Relaxed crystal structures

Be4B (I4/m), relaxed in r2SCAN:
{"group": "I4/m", "cell": {"a": 4.911, "c": 3.109}, "sites": [["Be", "8h", 0.203, 0.3925, 0], ["B", "2a", 0, 0, 0]]}

CuBe4 (I4/m), relaxed in r2SCAN:
{"group": "I4/m", "cell": {"a": 5.667, "c": 2.662}, "sites": [["Be", "8h", 0.1919, 0.3967, 0], ["Cu", "2a", 0, 0, 0]]}

Ga4Al (I4/m), relaxed in r2SCAN:
{"group": "I4/m", "cell": {"a": 6.546, "c": 4.044}, "sites": [["Ga", "8h", 0.2012, 0.3936, 0], ["Al", "2a", 0, 0, 0]]}

Ga4Al (I4/m), relaxed in PBEsol:
{"group": "I4/m", "cell": {"a": 6.547, "c": 4.041}, "sites": [["Ga", "8h", 0.2008, 0.3958, 0], ["Al", "2a", 0, 0, 0]]}

BeAl4 (I4/m), relaxed in r2SCAN:
{"group": "I4/m", "cell": {"a": 6.176, "c": 3.829}, "sites": [["Al", "8h", 0.2055, 0.3982, 0], ["Be", "2a", 0, 0, 0]]}

CuAl4 (I4/m), relaxed in r2SCAN:
{"group": "I4/m", "cell": {"a": 6.181, "c": 3.909}, "sites": [["Al", "8h", 0.2021, 0.3952, 0], ["Cu", "2a", 0, 0, 0]]}

PdH4 (I4/mmm), relaxed in r2SCAN:
{"group": "I4/mmm", "cell": {"a": 5.061, "c": 2.662}, "sites": [["Pd", "2a", 0, 0, 0], ["H", "8h", 0.2488, 0.2488, 0]]}
